Relaxed crystal structures

YbBrF (P4/nmm), relaxed in r2SCAN+rVV10:
{"group": "P4/nmm", "origin": 2, "cell": {"a": 3.896, "c": 7.611}, "sites": [["Yb", "2c", 0.25, 0.25, 0.1804], ["F", "2a", 0.75, 0.25, 0], ["Br", "2c", 0.25, 0.25, 0.656]]}

LuOBr (Pnma), relaxed in r2SCAN+rVV10:
{"group": "Pnma", "cell": {"a": 6.84, "b": 3.677, "c": 8.973}, "sites": [["Lu", "4c", 0.1715, 0.25, 0.0761], ["O", "4c", 0.8667, 0.25, 0.0356], ["Br", "4c", 0.9799, 0.25, 0.6744]]}

HfNBr (P4/nmm), relaxed in r2SCAN+rVV10:
{"group": "P4/nmm", "origin": 2, "cell": {"a": 3.676, "c": 8.427}, "sites": [["Hf", "2c", 0.25, 0.25, 0.1184], ["N", "2a", 0.75, 0.25, 0], ["Br", "2c", 0.25, 0.25, 0.6711]]}

HgBrF (P4/nmm), relaxed in r2SCAN+rVV10:
{"group": "P4/nmm", "origin": 2, "cell": {"a": 3.782, "c": 8.155}, "sites": [["Hg", "2c", 0.25, 0.25, 0.1786], ["F", "2a", 0.75, 0.25, 0], ["Br", "2c", 0.25, 0.25, 0.6679]]}
